Relaxed structures from a DFT study of CH3C(O)2CHC(CH3)O adsorbed on Ru(10-11)

They can include metastable forms and reference structures, such as a clean host or a free molecule. Learned potentials proposed many of the starting structures, and made any amorphous part.

A slab (C5H7O3Ru56), relaxed in rev-vdW-DF2 with the first 28 atoms held:
71
Lattice="9.7555 0 0 -4.8777 9.4871 0 0 0 25" pbc="T T F"
Ru 3.493 0 6
Ru 8.371 1.355 6
Ru 3.493 2.711 6
Ru -1.385 4.066 6
Ru 3.493 5.421 6
Ru -1.385 6.777 6
Ru 3.493 8.132 6
Ru 0.866 0 6.343
Ru 5.743 1.355 6.343
Ru 0.866 2.711 6.343
Ru 5.744 4.066 6.343
Ru 0.866 5.421 6.343
Ru 5.744 6.777 6.343
Ru 0.866 8.132 6.343
Ru 7.241 0 8.058
Ru 2.363 1.355 8.058
Ru 7.241 2.711 8.058
Ru 2.363 4.066 8.058
Ru -2.515 5.421 8.058
Ru 2.363 6.777 8.058
Ru -2.515 8.132 8.058
Ru 4.614 0 8.401
Ru -0.264 1.355 8.401
Ru 4.614 2.711 8.401
Ru -0.264 4.066 8.401
Ru 4.614 5.421 8.401
Ru -0.264 6.777 8.401
Ru 4.614 8.132 8.401
Ru 1.237 0.011 10.121
Ru 1.227 2.71 10.138
Ru 6.096 4.068 10.146
Ru 1.218 5.425 10.146
Ru 6.091 6.784 10.146
Ru 6.113 1.379 10.183
Ru 1.242 8.135 10.156
Ru 3.48 1.352 10.492
Ru 8.346 2.72 10.477
Ru 3.473 4.068 10.495
Ru -1.417 5.418 10.479
Ru 3.468 6.783 10.489
Ru -1.394 8.157 10.495
Ru 3.485 9.479 10.457
Ru 5.002 0.009 12.142
Ru 0.189 1.37 12.099
Ru 0.159 4.059 12.14
Ru 5.001 5.443 12.142
Ru 0.123 6.768 12.135
Ru 5.053 8.131 12.11
Ru 4.984 2.725 12.185
Ru 7.226 4.101 12.41
Ru 2.332 5.452 12.416
Ru -2.527 6.749 12.415
Ru 7.302 1.395 12.506
Ru 2.354 2.788 12.544
Ru 2.372 8.094 12.478
Ru -2.512 9.421 12.553
O 3.893 2.466 13.937
O 7.502 0.009 14.089
C 5.128 0.367 14.262
O 2.767 0.456 14.364
C 6.503 0.881 14.439
C 3.909 1.2 14.682
H 0.151 8.838 14.687
H 7.991 2.128 15.355
H 6.335 2.793 15.432
C 6.931 1.873 15.492
C 3.78 1.562 16.162
H 2.786 2.004 16.316
H 6.805 1.435 16.498
H 4.539 2.284 16.476
H 3.86 0.652 16.773

A slab (C5H7O3Ru56), relaxed in rev-vdW-DF2 with the first 28 atoms held:
71
Lattice="9.7555 0 0 -4.8777 9.4871 0 0 0 25" pbc="T T F"
Ru 3.493 0 6
Ru 8.371 1.355 6
Ru 3.493 2.711 6
Ru -1.385 4.066 6
Ru 3.493 5.421 6
Ru -1.385 6.777 6
Ru 3.493 8.132 6
Ru 0.866 0 6.343
Ru 5.743 1.355 6.343
Ru 0.866 2.711 6.343
Ru 5.744 4.066 6.343
Ru 0.866 5.421 6.343
Ru 5.744 6.777 6.343
Ru 0.866 8.132 6.343
Ru 7.241 0 8.058
Ru 2.363 1.355 8.058
Ru 7.241 2.711 8.058
Ru 2.363 4.066 8.058
Ru -2.515 5.421 8.058
Ru 2.363 6.777 8.058
Ru -2.515 8.132 8.058
Ru 4.614 0 8.401
Ru -0.264 1.355 8.401
Ru 4.614 2.711 8.401
Ru -0.264 4.066 8.401
Ru 4.614 5.421 8.401
Ru -0.264 6.777 8.401
Ru 4.614 8.132 8.401
Ru 6.095 1.367 10.148
Ru 6.108 4.083 10.142
Ru 1.226 8.143 10.139
Ru 1.219 0.007 10.152
Ru 1.243 2.711 10.158
Ru 1.212 5.437 10.167
Ru 6.104 6.771 10.155
Ru 3.46 1.373 10.495
Ru 8.354 2.7 10.457
Ru 3.457 4.076 10.508
Ru -1.406 5.435 10.451
Ru 3.457 6.768 10.499
Ru -1.407 8.148 10.483
Ru 3.464 9.478 10.479
Ru 4.996 0.035 12.134
Ru 0.131 1.328 12.127
Ru 5.054 2.731 12.139
Ru 0.083 4.048 12.06
Ru 0.095 6.826 12.123
Ru 5.041 8.108 12.147
Ru 5.067 5.413 12.151
Ru 2.332 0.008 12.426
Ru 7.224 1.335 12.414
Ru 2.357 8.177 12.412
Ru 2.384 2.735 12.516
Ru 7.243 4.031 12.553
Ru 2.324 5.48 12.55
Ru -2.521 6.809 12.555
O -0.806 4.207 13.876
O -0.846 6.553 13.914
O 1.887 3.113 14.421
C 1.2 5.463 14.521
C 2.168 4.408 14.636
C -0.345 5.362 14.56
H 4.256 4.041 15.049
H 1.511 6.382 15.032
C 3.429 4.652 15.437
H 3.724 5.709 15.432
H -1.988 5.304 15.936
C -0.889 5.326 15.981
H 3.233 4.345 16.481
H -0.529 4.424 16.493
H -0.57 6.219 16.535

A slab (C5H7O3Ru56), relaxed in rev-vdW-DF2 with the first 28 atoms held:
71
Lattice="9.7555 0 0 -4.8777 9.4871 0 0 0 25" pbc="T T F"
Ru 3.493 0 6
Ru 8.371 1.355 6
Ru 3.493 2.711 6
Ru -1.385 4.066 6
Ru 3.493 5.421 6
Ru -1.385 6.777 6
Ru 3.493 8.132 6
Ru 0.866 0 6.343
Ru 5.743 1.355 6.343
Ru 0.866 2.711 6.343
Ru 5.744 4.066 6.343
Ru 0.866 5.421 6.343
Ru 5.744 6.777 6.343
Ru 0.866 8.132 6.343
Ru 7.241 0 8.058
Ru 2.363 1.355 8.058
Ru 7.241 2.711 8.058
Ru 2.363 4.066 8.058
Ru -2.515 5.421 8.058
Ru 2.363 6.777 8.058
Ru -2.515 8.132 8.058
Ru 4.614 0 8.401
Ru -0.264 1.355 8.401
Ru 4.614 2.711 8.401
Ru -0.264 4.066 8.401
Ru 4.614 5.421 8.401
Ru -0.264 6.777 8.401
Ru 4.614 8.132 8.401
Ru 6.098 4.068 10.146
Ru 1.213 5.417 10.146
Ru 6.087 6.779 10.145
Ru 1.238 0.009 10.15
Ru 6.113 1.374 10.171
Ru 1.237 2.713 10.154
Ru 1.243 8.133 10.152
Ru 3.489 1.362 10.466
Ru 8.358 2.715 10.486
Ru 3.465 4.076 10.49
Ru -1.419 5.418 10.476
Ru 3.462 6.779 10.5
Ru -1.382 8.144 10.481
Ru 3.477 9.475 10.463
Ru 4.976 0.022 12.138
Ru 0.154 1.374 12.116
Ru 4.995 2.738 12.143
Ru 0.153 4.053 12.149
Ru 5.009 5.442 12.137
Ru 0.135 6.767 12.134
Ru 5.013 8.128 12.118
Ru 7.244 4.107 12.413
Ru 2.327 5.427 12.415
Ru -2.524 6.779 12.404
Ru 7.27 1.397 12.513
Ru 2.345 8.111 12.49
Ru -2.53 9.38 12.473
Ru 2.369 2.769 12.645
O 4.087 2.776 13.994
O 7.364 0.019 14.124
O 2.588 1.101 14.054
C 4.978 0.497 14.236
C 6.39 0.937 14.424
C 3.869 1.497 14.607
H -0.083 9.012 14.729
H 7.895 2.17 15.342
H 6.24 2.843 15.438
C 6.834 1.921 15.482
C 3.616 1.678 16.098
H 2.793 2.394 16.233
H 3.324 0.714 16.537
H 6.72 1.47 16.485
H 4.505 2.054 16.615

A slab (C5H7O3Ru56), relaxed in rev-vdW-DF2 with the first 28 atoms held:
71
Lattice="9.7555 0 0 -4.8777 9.4871 0 0 0 25" pbc="T T F"
Ru 3.493 0 6
Ru 8.371 1.355 6
Ru 3.493 2.711 6
Ru -1.385 4.066 6
Ru 3.493 5.421 6
Ru -1.385 6.777 6
Ru 3.493 8.132 6
Ru 0.866 0 6.343
Ru 5.743 1.355 6.343
Ru 0.866 2.711 6.343
Ru 5.744 4.066 6.343
Ru 0.866 5.421 6.343
Ru 5.744 6.777 6.343
Ru 0.866 8.132 6.343
Ru 7.241 0 8.058
Ru 2.363 1.355 8.058
Ru 7.241 2.711 8.058
Ru 2.363 4.066 8.058
Ru -2.515 5.421 8.058
Ru 2.363 6.777 8.058
Ru -2.515 8.132 8.058
Ru 4.614 0 8.401
Ru -0.264 1.355 8.401
Ru 4.614 2.711 8.401
Ru -0.264 4.066 8.401
Ru 4.614 5.421 8.401
Ru -0.264 6.777 8.401
Ru 4.614 8.132 8.401
Ru 6.092 1.359 10.146
Ru 1.22 2.716 10.142
Ru 6.094 4.075 10.144
Ru 6.11 6.79 10.127
Ru -3.657 9.483 10.132
Ru 1.237 5.424 10.166
Ru 1.219 8.149 10.168
Ru 8.337 0.008 10.485
Ru 3.468 1.354 10.492
Ru 8.342 2.711 10.475
Ru 3.471 4.075 10.485
Ru -1.397 5.448 10.5
Ru 3.467 6.774 10.483
Ru -1.404 8.121 10.497
Ru 0.153 1.349 12.137
Ru 5.002 2.734 12.137
Ru 0.116 4.04 12.126
Ru 5.053 5.433 12.123
Ru 5.051 8.137 12.119
Ru 4.973 0.023 12.171
Ru 0.158 6.785 12.17
Ru 7.229 1.383 12.41
Ru 2.334 2.721 12.409
Ru 7.213 4.038 12.415
Ru 2.406 8.199 12.447
Ru 2.326 0.069 12.53
Ru 2.431 5.406 12.492
Ru -2.514 6.738 12.568
O -1.018 9.289 13.92
C 0.383 7.36 14.252
O 1.984 5.626 14.448
O -2.022 7.229 14.397
H 1.26 8.035 14.427
C 0.724 5.994 14.562
C -0.929 8.034 14.68
H 0.005 4.001 14.943
H -1.221 5.298 15.232
C -0.162 5.03 15.299
C -0.958 8.431 16.152
H 0.151 5.057 16.359
H -1.902 8.953 16.362
H -0.117 9.1 16.38
H -0.895 7.536 16.787

A slab (C5H7O3Ru56), relaxed in rev-vdW-DF2 with the first 28 atoms held:
71
Lattice="9.7555 0 0 -4.8777 9.4871 0 0 0 25" pbc="T T F"
Ru 3.493 0 6
Ru 8.371 1.355 6
Ru 3.493 2.711 6
Ru -1.385 4.066 6
Ru 3.493 5.421 6
Ru -1.385 6.777 6
Ru 3.493 8.132 6
Ru 0.866 0 6.343
Ru 5.743 1.355 6.343
Ru 0.866 2.711 6.343
Ru 5.744 4.066 6.343
Ru 0.866 5.421 6.343
Ru 5.744 6.777 6.343
Ru 0.866 8.132 6.343
Ru 7.241 0 8.058
Ru 2.363 1.355 8.058
Ru 7.241 2.711 8.058
Ru 2.363 4.066 8.058
Ru -2.515 5.421 8.058
Ru 2.363 6.777 8.058
Ru -2.515 8.132 8.058
Ru 4.614 0 8.401
Ru -0.264 1.355 8.401
Ru 4.614 2.711 8.401
Ru -0.264 4.066 8.401
Ru 4.614 5.421 8.401
Ru -0.264 6.777 8.401
Ru 4.614 8.132 8.401
Ru 6.1 1.37 10.142
Ru 6.119 4.069 10.142
Ru 6.115 6.776 10.143
Ru 1.225 8.136 10.132
Ru 1.24 0.009 10.164
Ru 1.219 2.725 10.152
Ru 1.217 5.434 10.151
Ru 8.358 0.014 10.472
Ru 3.463 1.353 10.481
Ru 8.352 2.724 10.485
Ru 3.473 4.066 10.471
Ru -1.399 5.438 10.507
Ru 3.463 6.782 10.455
Ru -1.397 8.12 10.497
Ru 5.043 0.032 12.122
Ru 0.155 1.346 12.125
Ru 5.022 2.708 12.133
Ru 4.991 5.406 12.106
Ru 4.98 8.148 12.111
Ru 0.16 4.08 12.185
Ru 0.116 6.792 12.288
Ru 7.231 1.358 12.404
Ru 2.37 2.713 12.415
Ru 2.389 5.428 12.422
Ru 2.384 8.142 12.405
Ru 2.385 0.053 12.506
Ru -2.617 6.801 12.518
Ru 7.193 3.998 12.599
O -0.889 4.005 13.962
O -1.933 8.124 13.994
O -2.579 5.471 14.105
C -0.62 7.757 14.24
C -0.287 6.35 14.354
C -1.272 5.223 14.637
H 4.931 0.303 14.689
H 0.648 6.184 14.903
C 0.114 8.765 15.096
H 1.173 8.498 15.211
C -1.401 4.928 16.122
H -0.368 8.774 16.092
H 7.634 4.112 16.266
H -0.428 4.627 16.532
H -1.758 5.825 16.649
